Relaxed structures from a DFT study of these cases:
- Al on Zn's site with added H near the interface of amorphous Al2O3 on amorphous InGaZn4O7
- Al on Zn's site near the interface of amorphous Al2O3 on amorphous InGaZn4O7

They can include metastable forms and reference structures, such as a clean host or a free molecule. Learned potentials proposed many of the starting structures, and made any amorphous part.

A periodic cell (Al53Ga11HIn11O155Zn43, charge +2), relaxed in r2SCAN:
274
Lattice="11 0 0 0 11 0 0 0 25.5228" pbc="T T T"
O 2.188 0.306 0.04
Al 3.623 1.345 0.034
Zn 3.58 4.347 0.069
Zn 0.554 1.323 0.162
O 5.523 3.877 0.177
Zn 2.389 6.84 0.189
O 8.563 7.759 0.206
Al 10.684 4.587 0.348
Zn 10.538 7.898 0.446
Zn 5.088 8.646 0.379
Ga 6.654 0.508 0.505
O 7.005 9.738 0.609
In 7.559 5.833 0.659
O 3.199 8.788 0.771
Zn 8.621 2.354 1.393
O 6 7.203 1.448
O 2.994 5.588 1.454
O 3.946 1.899 1.695
O 10.421 1.582 1.817
O 6.866 1.383 2.124
O 7.748 3.999 2.082
O 10.838 4.481 2.146
O 0.787 7.622 2.144
In 7.713 8.455 2.15
In 5.697 3.198 2.271
Zn 4.457 6.513 2.388
Zn 1.325 5.747 2.532
O 8.676 6.623 2.623
Zn 2.313 8.855 2.553
Zn 10.627 10.905 2.718
Ga 3.026 0.952 2.99
O 9.487 9.383 3.018
O 1.635 10.677 2.995
Zn 0.329 2.795 3.164
O 4.89 4.871 3.343
Zn 10.427 7.678 3.557
O 3.749 7.899 3.619
In 8.935 4.828 3.653
O 6.903 9.56 3.72
Zn 6.327 0.577 3.798
O 2.152 2.396 3.841
O 4.38 10.969 3.779
O 1.921 5.469 4.438
Zn 5.144 9.028 4.417
O 5.398 2.462 4.454
O 10.206 3.392 4.725
In 3.417 3.866 4.653
Ga 8.64 10.019 4.66
O 10.264 0.215 4.779
Zn 5.765 5.784 4.841
O 0.926 8.446 4.88
Zn 2.564 7.275 5.047
Zn 1.053 10.415 4.96
O 9.929 6.349 5.088
O 7.559 5.012 5.303
O 7.61 0.421 5.383
Zn 4.331 0.717 5.585
O 6.407 7.424 5.577
In 0.364 4.856 5.769
Zn 9.45 1.6 5.916
O 8.974 8.713 5.934
Ga 8.185 6.883 5.966
O 2.472 0.169 6.149
O 4.638 4.704 6.091
In 6.462 3.267 6.182
O 4.699 9.739 6.245
O 1.822 3.557 6.648
In 10.846 8.068 6.656
O 3.166 7.803 6.836
Zn 1.516 1.628 6.938
Zn 6.579 10.802 6.896
O 5.394 1.444 7.06
O 8.227 2.481 7.133
Al 2.935 9.606 7.08
Zn 5.457 8.092 7.188
O 0.563 6.22 7.437
O 10.742 1.423 7.598
O 1.126 9.44 7.601
O 8.669 6.907 7.805
Zn 4.66 5.09 7.986
O 6.221 3.997 8.226
Zn 2.331 6.803 8.254
O 6.528 9.553 8.323
Zn 9.757 2.868 8.536
Ga 1.965 3.788 8.514
O 5.559 6.731 8.547
Zn 4.277 1.326 8.598
H 4.664 9.887 8.626
Zn 0.185 10.807 8.638
O 3.734 10.215 8.677
Zn 7.05 2.355 8.789
O 2.552 2.057 8.884
Zn 7.286 5.623 8.861
Zn 10.198 5.765 8.932
O 3.085 5.095 9.101
In 8.175 8.598 9.163
O 8.782 4.467 9.335
O 0.373 3.985 9.373
O 9.558 10.12 9.578
O 2.478 7.62 9.941
O 5.692 1.388 9.977
O 8.574 2.038 10.047
O 10.491 7.125 10.271
O 1.249 10.927 10.301
O 7.519 7.098 10.437
Zn 5.518 7.289 10.397
In 2.812 9.527 10.716
Ga 8.678 0.366 10.755
Zn 5.599 10.569 10.839
In 2.189 1.683 11.026
Ga 8.451 3.686 11.102
Ga 1.112 7.2 11.091
Zn 3.462 5.143 11.205
O 4.767 8.867 11.247
O 6.631 3.955 11.325
Zn 0.41 4.39 11.342
O 7.379 10.223 11.293
Ga 5.427 2.573 11.395
O 3.708 3.206 11.427
Zn 10.78 9.887 11.407
O 3.695 0.274 11.697
Zn 9.005 6.949 11.71
O 9.622 4.941 11.837
O 4.949 6.152 11.94
O 1.234 8.773 12.047
O 9.859 0.415 12.129
O 0.731 2.659 12.125
O 1.717 5.721 12.07
O 9.483 8.647 12.622
O 8.467 2.61 12.838
Zn 6.497 5.336 12.776
Zn 4.768 7.81 13.026
O 5.687 1.603 13.071
Ga 10.201 1.975 13.112
Zn 7.867 9.579 13.084
Al 4.17 0.534 13.388
O 8.029 6.254 13.595
Zn 0.057 8.568 13.727
Zn 9.696 5.296 13.794
O 3.028 7.533 13.876
O 3.156 1.69 14.084
Ga 7.142 2.426 14.103
Zn 4.316 3.271 14.082
Al 2.027 6.065 14.05
O 6.372 8.34 14.087
Zn 1.542 2.734 14.15
O 2.735 4.424 14.232
O 0.242 6.66 14.232
O 6.192 4.065 14.31
O 4.253 9.999 14.311
O 0.213 1.242 14.399
O 10.53 3.719 14.383
O 7.236 10.655 14.583
O 1.271 9.639 14.818
Al 2.883 8.926 14.945
Al 7.589 7.315 14.975
Al 5.814 9.774 15.254
Al 0.38 10.999 15.548
O 7.815 1.9 15.748
O 9.074 7.822 15.822
O 9.726 10.413 15.936
Al 8.152 0.194 15.973
O 4.353 5.668 16.008
O 1.84 6.007 15.992
O 4.575 3.206 16.12
Al 10.752 3.757 16.112
Al 5.914 4.779 16.05
Al 0.2 6.705 16.068
Al 2.966 4.421 16.156
O 6.808 6.382 16.211
O 1.494 3.243 16.253
O 5.34 0.161 16.538
O 10.115 5.407 16.583
O 3.212 8.426 16.586
O 6.413 8.91 16.689
O 7.407 4.156 16.969
Al 9.744 8.964 16.968
O 0.917 0.526 17.053
Al 4.843 1.776 17.117
O 0.351 8.199 17.057
O 9.848 2.851 17.25
Al 3.522 6.477 17.413
Al 1.615 1.99 17.54
Al 7.961 2.526 17.534
Al 8.566 5.357 17.55
O 7.748 0.048 17.717
Al 6.429 7.46 17.792
Al 1.944 8.658 17.828
O 3.288 1.532 17.94
O 3.078 4.71 17.936
Al 6.098 10.251 17.975
O 6.164 2.349 18.2
O 5.035 6.55 18.433
O 7.794 6.601 18.554
O 2.427 7.194 18.619
O 9.479 9.435 18.664
O 2.226 10.039 18.843
O 1.091 2.933 18.93
O 8.778 1.912 19.117
Al 10.198 3.071 19.118
O 9.179 4.577 19.101
O 5.98 8.822 19.067
Al 8.95 0.149 19.25
O 5.1 0.142 19.315
Al 3.335 0.345 19.258
Al 2.509 4.176 19.492
Al 5.744 3.101 19.724
O 3.942 3.1 20.117
O 6.458 4.695 20.057
O 1.135 5.292 20.066
Al 5.193 5.933 20.084
O 0.727 8.409 20.146
Al 9.999 8.508 20.066
Al 8.183 5.625 20.156
O 10.679 0.256 20.267
Al 2.018 6.959 20.328
Al 1.186 10.142 20.424
O 9.33 6.998 20.472
O 3.571 5.58 20.643
Al 5.041 8.647 20.567
O 7.758 10.801 20.559
O 2.452 0.423 20.798
Al 6.11 0.344 20.855
O 10.533 3.035 20.959
O 3.306 8.342 20.972
O 5.917 2.068 21.151
O 5.852 7.162 21.196
Al 0.563 4.377 21.43
Al 10.745 1.431 21.678
O 9.52 9.189 21.654
O 5.298 9.989 21.661
Al 4.277 2.626 21.856
O 8.364 5.551 22.034
O 2.172 3.782 22.071
O 1.823 6.637 22.141
Al 9.017 7.303 22.195
Al 8.402 10.484 22.236
O 0.957 10.062 22.368
O 9.235 1.127 22.531
Al 3.284 5.343 22.513
Al 2.355 0.317 22.585
Al 2.96 8.086 22.736
O 3.967 1.149 22.788
O 4.712 4.086 22.824
O 6.838 0.323 23.012
O 1.067 1.609 22.957
O 10.784 4.825 22.98
O 7.628 7.938 23.026
Al 5.967 7.229 23.091
O 4.198 6.848 23.176
Al 8.951 4.585 23.347
O 10.415 7.499 23.297
O 7.552 3.384 23.41
Al 10.612 9.316 23.383
Al 5.075 10.57 23.39
O 3.259 9.853 23.504
Al 7.901 1.664 23.552
Al 0.788 6.366 23.648
Al 1.638 3.265 23.777
O 8.962 9.952 23.911
Al 6.039 4.22 24.004
O 2.301 5.117 24.122
O 5.761 8.879 24.11
O 6.518 5.887 24.229
O 1.91 7.885 24.206
Al 7.706 8.89 24.572
O 3.011 2.728 24.758
Al 2.115 9.562 25.02
O 5.053 0.411 25.101
O 0.394 3.165 25.113
O 9.07 4.738 25.14
O 0.292 9.556 25.108
O 8.025 1.485 25.285
O 0.365 6.149 25.443

A periodic cell (Al53Ga11HIn11O155Zn43, charge +2), relaxed in r2SCAN:
274
Lattice="11 0 0 0 11 0 0 0 25.5228" pbc="T T T"
O 2.18 0.292 0.05
Al 3.614 1.33 0.063
Zn 3.585 4.325 0.076
Zn 2.44 6.806 0.121
Zn 0.552 1.319 0.162
O 5.524 3.872 0.179
O 8.562 7.763 0.212
Al 10.673 4.582 0.34
Zn 10.544 7.899 0.447
Zn 5.096 8.662 0.366
Ga 6.65 0.518 0.5
In 7.556 5.846 0.647
O 6.997 9.743 0.6
O 3.204 8.774 0.744
Zn 8.621 2.34 1.402
O 2.994 5.587 1.442
O 6.001 7.215 1.44
O 3.954 1.88 1.722
O 10.43 1.582 1.822
O 6.868 1.391 2.116
O 7.759 4.016 2.069
O 10.815 4.473 2.146
O 0.776 7.633 2.159
In 7.701 8.476 2.152
In 5.712 3.223 2.281
Zn 4.454 6.527 2.369
Zn 1.304 5.749 2.48
Zn 2.317 8.867 2.504
O 8.668 6.651 2.659
Zn 10.672 10.912 2.737
O 9.483 9.41 2.983
O 1.68 10.669 3.017
Ga 3.058 0.961 3.054
Zn 0.335 2.795 3.162
O 4.899 4.92 3.351
Zn 10.39 7.687 3.553
O 3.737 7.904 3.612
In 8.917 4.833 3.656
O 6.893 9.576 3.734
Zn 6.323 0.63 3.822
O 2.15 2.405 3.86
O 4.406 10.982 3.86
O 5.447 2.539 4.407
O 1.883 5.433 4.399
Zn 5.162 8.992 4.443
In 3.436 3.872 4.641
Ga 8.659 10.048 4.623
O 10.176 3.363 4.745
O 10.332 0.201 4.773
Zn 5.764 5.822 4.867
Zn 2.439 7.266 4.897
O 0.871 8.43 4.905
Zn 1.094 10.39 4.987
O 9.923 6.319 5.095
O 7.722 0.528 5.269
O 7.552 5.006 5.328
O 6.426 7.461 5.615
Zn 4.384 0.491 5.719
In 0.359 4.837 5.772
Zn 9.504 1.662 5.852
O 8.971 8.718 5.872
Ga 8.193 6.891 5.951
O 4.602 4.764 6.096
O 2.451 0.133 6.215
In 6.405 3.282 6.193
O 4.538 9.537 6.278
O 1.829 3.579 6.653
In 10.787 8.059 6.683
H 3.906 7.408 6.888
O 2.969 7.654 6.853
O 5.368 1.457 7.032
Zn 1.56 1.648 6.954
Zn 7.107 0.376 7.134
O 8.066 2.227 7.229
Al 2.922 9.618 7.241
Zn 5.87 8.503 7.282
O 0.499 6.194 7.449
O 10.74 1.46 7.555
O 1.106 9.366 7.65
O 8.701 6.975 7.799
Zn 4.689 5.234 7.978
O 6.268 4.159 8.178
O 6.872 9.845 8.326
Zn 2.125 6.726 8.404
O 5.531 6.95 8.428
Ga 2.015 3.785 8.521
Zn 4.249 1.117 8.583
Zn 9.791 2.806 8.606
Zn 0.231 10.836 8.62
O 3.679 10.225 8.746
Zn 7.344 5.718 8.826
O 2.581 2.066 8.866
Zn 7.008 2.576 8.955
Zn 10.212 5.723 8.987
O 3.123 5.111 9.105
O 8.788 4.426 9.297
In 8.358 8.622 9.297
O 0.421 3.991 9.399
O 9.648 10.197 9.612
O 5.713 1.38 9.929
O 2.466 7.639 9.982
O 8.603 2.054 10.097
Zn 5.754 10.329 10.175
O 10.471 7.163 10.256
Zn 5.48 7.3 10.333
O 1.204 10.994 10.307
O 7.514 7.074 10.391
In 2.856 9.605 10.648
Ga 8.674 0.373 10.782
In 2.183 1.718 11.01
Ga 8.45 3.69 11.143
Ga 1.086 7.271 11.134
Zn 3.463 5.146 11.229
O 4.816 8.913 11.181
O 7.399 10.144 11.171
O 6.607 3.895 11.283
Ga 5.398 2.475 11.4
Zn 0.432 4.395 11.374
O 3.714 3.216 11.453
Zn 10.845 10.024 11.473
O 3.604 0.325 11.713
Zn 8.975 6.947 11.743
O 9.627 4.963 11.812
O 4.96 6.18 11.89
O 0.718 2.66 12.144
O 1.705 5.753 12.065
O 1.242 8.84 12.064
O 9.77 0.424 12.229
O 9.453 8.649 12.613
Zn 6.461 5.31 12.743
O 8.46 2.664 12.867
Zn 4.762 7.873 12.957
Zn 7.811 9.589 13.025
O 5.688 1.586 13.08
Ga 10.19 2.01 13.16
Al 4.162 0.511 13.361
O 8.009 6.234 13.569
Zn 0.023 8.581 13.722
Zn 9.683 5.291 13.792
O 3.037 7.523 13.85
Al 2.022 6.065 14.037
Ga 7.121 2.424 14.105
Zn 4.316 3.259 14.076
O 6.373 8.336 14.06
O 3.204 1.659 14.168
Zn 1.582 2.688 14.152
O 2.73 4.416 14.215
O 0.227 6.663 14.209
O 6.178 4.071 14.294
O 4.25 9.972 14.288
O 0.232 1.236 14.405
O 10.514 3.713 14.378
O 7.23 10.651 14.563
O 1.26 9.621 14.828
Al 7.581 7.31 14.95
Al 2.878 8.909 14.926
Al 5.809 9.767 15.231
Al 0.379 10.989 15.553
O 7.811 1.893 15.74
O 9.071 7.812 15.802
O 9.72 10.406 15.928
Al 8.143 0.184 15.956
Al 5.901 4.779 16.04
O 4.343 5.678 15.995
O 1.821 6.001 15.966
Al 0.183 6.707 16.046
O 4.588 3.225 16.126
Al 10.754 3.756 16.105
Al 2.96 4.428 16.142
O 1.494 3.24 16.242
O 6.806 6.378 16.194
O 5.336 0.156 16.522
O 10.108 5.404 16.567
O 3.203 8.409 16.573
O 6.406 8.904 16.671
O 7.399 4.151 16.957
Al 9.732 8.955 16.957
O 0.902 0.523 17.061
Al 4.839 1.773 17.097
O 0.338 8.189 17.053
O 9.846 2.852 17.239
Al 3.522 6.485 17.403
Al 1.612 1.987 17.528
Al 7.957 2.521 17.521
Al 8.56 5.351 17.536
O 7.743 0.038 17.703
Al 6.428 7.455 17.775
Al 1.933 8.65 17.813
O 3.285 1.529 17.925
O 3.068 4.718 17.921
Al 6.092 10.245 17.957
O 6.161 2.338 18.19
O 5.033 6.548 18.423
O 7.792 6.597 18.54
O 2.422 7.192 18.613
O 9.472 9.429 18.655
O 2.22 10.029 18.831
O 1.09 2.932 18.919
O 8.777 1.906 19.104
Al 10.195 3.067 19.107
O 9.176 4.573 19.09
O 5.98 8.818 19.055
Al 8.944 0.143 19.236
Al 3.328 0.338 19.241
O 5.091 0.132 19.3
Al 2.502 4.174 19.473
Al 5.738 3.1 19.708
O 6.454 4.694 20.047
O 3.936 3.103 20.106
O 1.134 5.285 20.062
Al 8.18 5.621 20.143
Al 5.19 5.933 20.076
O 0.721 8.402 20.143
Al 9.993 8.504 20.057
O 10.674 0.249 20.259
Al 2.015 6.954 20.321
Al 1.181 10.137 20.412
O 9.324 6.994 20.463
O 3.57 5.58 20.639
Al 5.039 8.648 20.555
O 7.754 10.803 20.55
Al 6.102 0.344 20.833
O 2.447 0.419 20.784
O 10.534 3.03 20.95
O 3.304 8.34 20.963
O 5.911 2.066 21.136
O 5.847 7.164 21.191
Al 0.564 4.37 21.426
O 9.51 9.185 21.646
Al 10.743 1.425 21.669
O 5.297 9.992 21.651
Al 4.275 2.626 21.843
O 8.357 5.547 22.023
O 2.171 3.778 22.076
O 1.819 6.629 22.136
Al 9.01 7.3 22.185
Al 8.396 10.486 22.227
O 0.952 10.059 22.359
O 9.233 1.126 22.524
Al 3.282 5.34 22.507
Al 2.354 0.314 22.571
Al 2.955 8.087 22.723
O 3.964 1.149 22.774
O 4.709 4.08 22.823
O 6.835 0.326 23.012
O 1.066 1.603 22.951
O 10.78 4.824 22.973
O 7.627 7.926 23.029
Al 5.962 7.23 23.085
O 4.191 6.85 23.175
Al 8.947 4.584 23.336
O 10.406 7.496 23.29
O 7.548 3.381 23.406
Al 10.606 9.313 23.373
Al 5.073 10.578 23.379
O 3.255 9.854 23.494
Al 7.902 1.662 23.55
Al 0.776 6.364 23.639
Al 1.641 3.252 23.778
O 8.958 9.951 23.901
Al 6.036 4.216 24.002
O 2.308 5.114 24.125
O 5.76 8.883 24.096
O 6.505 5.885 24.227
O 1.9 7.885 24.19
Al 7.706 8.89 24.567
O 3.003 2.711 24.775
Al 2.11 9.558 25.005
O 5.045 0.411 25.1
O 0.388 3.161 25.108
O 9.065 4.749 25.127
O 0.287 9.552 25.098
O 8.03 1.486 25.282
O 0.368 6.145 25.445

A periodic cell (Al53Ga11HIn11O155Zn43, charge +2), relaxed in r2SCAN:
274
Lattice="11 0 0 0 11 0 0 0 25.5228" pbc="T T T"
Al 3.621 1.335 0.042
O 2.187 0.295 0.056
Zn 0.547 1.307 0.143
Zn 3.583 4.359 0.053
O 5.526 3.878 0.173
Zn 2.359 6.851 0.221
O 8.557 7.741 0.195
Al 10.683 4.58 0.346
Zn 10.535 7.898 0.425
Zn 5.095 8.628 0.371
Ga 6.655 0.499 0.494
In 7.544 5.816 0.637
O 7.001 9.727 0.595
O 3.211 8.787 0.772
Zn 8.63 2.327 1.395
O 2.999 5.583 1.455
O 6.007 7.184 1.451
O 3.967 1.859 1.709
O 10.433 1.56 1.816
O 6.868 1.372 2.118
O 7.754 3.99 2.063
O 10.845 4.468 2.149
O 0.825 7.609 2.135
In 7.729 8.447 2.127
In 5.699 3.184 2.265
Zn 4.461 6.499 2.395
Zn 1.34 5.732 2.552
O 8.71 6.634 2.647
Zn 2.35 8.842 2.557
Zn 10.689 10.897 2.747
Ga 3.051 0.924 3.01
O 9.503 9.398 2.956
O 1.673 10.643 3.044
Zn 0.353 2.76 3.144
O 4.88 4.844 3.338
Zn 10.417 7.673 3.511
In 8.969 4.796 3.615
O 3.777 7.89 3.647
O 6.918 9.557 3.685
Zn 6.347 0.54 3.783
O 2.167 2.371 3.843
O 4.383 10.944 3.848
O 5.403 2.446 4.463
O 1.942 5.464 4.45
Zn 5.226 8.95 4.453
Ga 8.669 10.009 4.612
O 10.206 3.325 4.702
In 3.416 3.846 4.672
O 10.324 0.158 4.802
Zn 5.734 5.754 4.841
O 0.866 8.412 4.893
Zn 1.111 10.35 5.032
O 9.968 6.252 5.07
Zn 2.533 7.315 5.051
O 7.672 0.43 5.342
O 7.56 4.987 5.251
Zn 4.407 0.79 5.578
O 6.387 7.388 5.57
In 0.399 4.752 5.754
O 8.921 8.61 5.774
Zn 9.486 1.598 5.88
Ga 8.165 6.807 5.873
O 4.645 4.682 6.101
In 6.487 3.252 6.189
O 2.528 0.015 6.277
O 5.02 9.751 6.291
O 1.888 3.496 6.632
In 10.725 7.859 6.568
O 3.048 7.986 6.814
Zn 6.725 10.898 6.964
Zn 1.639 1.549 7.083
O 5.42 1.456 7.073
O 8.231 2.425 7.146
Al 3.437 9.678 7.144
Zn 5.847 8.199 7.309
O 0.628 6.109 7.409
O 10.778 1.486 7.556
O 8.746 6.874 7.713
O 0.463 9.276 7.893
Zn 4.712 5.104 7.985
O 6.289 4.045 8.2
Zn 2.429 6.792 8.174
O 6.876 9.595 8.41
Zn 9.755 2.867 8.544
Ga 2.012 3.835 8.493
O 5.586 6.762 8.521
Zn 4.29 1.212 8.64
H 0.97 8.791 8.594
Zn 10.964 10.988 8.744
Zn 7.063 2.39 8.826
O 3.82 10.269 8.763
O 2.604 2.112 8.877
Zn 7.338 5.639 8.855
Zn 10.28 5.703 8.928
O 3.118 5.172 9.089
In 8.548 8.486 9.217
O 8.82 4.468 9.329
O 0.426 3.988 9.383
O 2.066 7.935 9.637
O 9.498 10.225 9.795
O 5.754 1.371 9.93
O 8.61 2.062 10.093
Zn 5.782 10.206 10.12
O 10.345 7.197 10.186
O 1.181 0.031 10.276
O 7.54 7.096 10.402
Zn 5.562 7.25 10.395
In 2.838 9.642 10.63
Ga 8.541 0.43 10.927
In 2.174 1.741 11.019
Ga 1.001 7.32 11.004
Ga 8.45 3.709 11.117
O 4.73 8.828 11.145
O 6.617 3.936 11.304
Zn 3.469 5.122 11.264
Ga 5.444 2.489 11.375
O 3.738 3.209 11.417
Zn 0.427 4.422 11.356
O 7.166 10.396 11.433
Zn 10.811 10.074 11.495
O 3.576 0.325 11.716
O 9.632 4.98 11.827
Zn 8.936 6.951 11.78
O 1.7 5.837 11.939
O 4.948 6.164 11.941
O 1.207 8.839 12.013
O 0.724 2.7 12.154
O 9.767 0.463 12.278
O 9.425 8.661 12.63
Zn 6.465 5.303 12.777
O 8.449 2.684 12.866
Zn 4.748 7.881 12.967
O 5.667 1.641 13.093
Zn 7.784 9.584 13.076
Ga 10.187 2.052 13.183
Al 4.167 0.532 13.351
O 8.002 6.249 13.594
Zn 0.026 8.587 13.694
Zn 9.674 5.303 13.798
O 3.018 7.556 13.848
Al 2.018 6.103 14.043
Ga 7.121 2.436 14.114
Zn 4.322 3.27 14.075
O 6.348 8.337 14.087
O 3.199 1.677 14.157
Zn 1.586 2.708 14.151
O 2.726 4.452 14.178
O 0.227 6.672 14.201
O 6.184 4.083 14.326
O 4.244 9.996 14.29
O 0.235 1.271 14.423
O 10.501 3.729 14.389
O 7.21 10.659 14.607
O 1.247 9.64 14.806
Al 2.869 8.942 14.924
Al 7.571 7.325 14.972
Al 5.789 9.78 15.255
Al 0.374 0.005 15.548
O 7.812 1.906 15.752
O 9.069 7.824 15.816
O 9.719 10.425 15.94
Al 8.139 0.197 15.975
O 4.341 5.694 15.996
O 1.816 6.016 15.963
Al 0.175 6.723 16.043
O 4.57 3.237 16.13
Al 10.753 3.77 16.112
Al 2.958 4.446 16.137
Al 5.9 4.79 16.056
O 1.497 3.259 16.237
O 6.813 6.385 16.22
O 5.316 0.162 16.544
O 10.105 5.417 16.573
O 3.196 8.434 16.568
O 6.391 8.908 16.689
O 7.396 4.161 16.974
Al 9.736 8.971 16.963
O 0.917 0.527 17.056
Al 4.832 1.786 17.104
O 0.341 8.204 17.051
O 9.85 2.859 17.245
Al 3.523 6.495 17.41
Al 1.612 1.998 17.524
Al 7.956 2.534 17.53
Al 8.553 5.368 17.541
O 7.735 0.041 17.718
Al 6.427 7.466 17.794
Al 1.934 8.666 17.814
O 3.281 1.544 17.936
O 3.063 4.733 17.92
Al 6.082 10.253 17.971
O 6.156 2.346 18.196
O 5.033 6.551 18.429
O 7.79 6.607 18.56
O 2.426 7.208 18.615
O 9.473 9.435 18.662
O 2.221 10.039 18.84
O 1.089 2.943 18.916
O 8.776 1.912 19.108
Al 10.195 3.074 19.108
O 9.176 4.58 19.092
O 5.976 8.825 19.069
Al 8.939 0.148 19.242
Al 3.325 0.352 19.249
O 5.087 0.14 19.315
Al 2.503 4.183 19.472
Al 5.738 3.101 19.718
O 3.935 3.108 20.105
O 6.455 4.693 20.056
O 1.135 5.293 20.066
Al 5.191 5.933 20.08
O 0.723 8.408 20.146
Al 9.995 8.506 20.061
Al 8.183 5.623 20.151
O 10.673 0.253 20.264
Al 2.017 6.963 20.325
Al 1.182 10.142 20.416
O 9.334 6.993 20.471
O 3.569 5.584 20.639
Al 5.034 8.649 20.565
O 7.752 10.805 20.559
Al 6.1 0.345 20.845
O 2.444 0.43 20.792
O 10.535 3.031 20.952
O 3.302 8.344 20.975
O 5.902 2.067 21.147
O 5.848 7.164 21.192
Al 0.568 4.369 21.426
Al 10.743 1.427 21.673
O 9.517 9.186 21.652
O 5.295 9.991 21.661
Al 4.257 2.627 21.846
O 8.366 5.545 22.031
O 2.177 3.77 22.07
O 1.822 6.635 22.141
Al 9.02 7.297 22.192
Al 8.398 10.483 22.231
O 0.956 10.059 22.363
O 9.235 1.124 22.53
Al 3.282 5.341 22.508
Al 2.352 0.313 22.579
Al 2.959 8.081 22.738
O 3.958 1.151 22.787
O 4.705 4.08 22.821
O 6.837 0.32 23.017
O 1.063 1.603 22.962
O 10.788 4.817 22.976
O 7.628 7.928 23.02
Al 5.964 7.224 23.081
O 4.197 6.842 23.172
Al 8.956 4.577 23.34
O 10.417 7.495 23.297
O 7.552 3.378 23.406
Al 10.61 9.314 23.373
Al 5.072 10.57 23.386
O 3.255 9.851 23.504
Al 7.901 1.659 23.55
Al 0.792 6.359 23.647
Al 1.639 3.26 23.78
O 8.961 9.945 23.907
Al 6.037 4.211 23.992
O 2.296 5.107 24.119
O 5.758 8.87 24.101
O 6.512 5.879 24.217
O 1.914 7.877 24.214
Al 7.702 8.882 24.56
O 3.005 2.724 24.778
Al 2.119 9.558 25.02
O 5.051 0.408 25.096
O 0.388 3.157 25.113
O 9.071 4.734 25.133
O 0.293 9.554 25.099
O 8.028 1.478 25.282
O 0.359 6.144 25.442
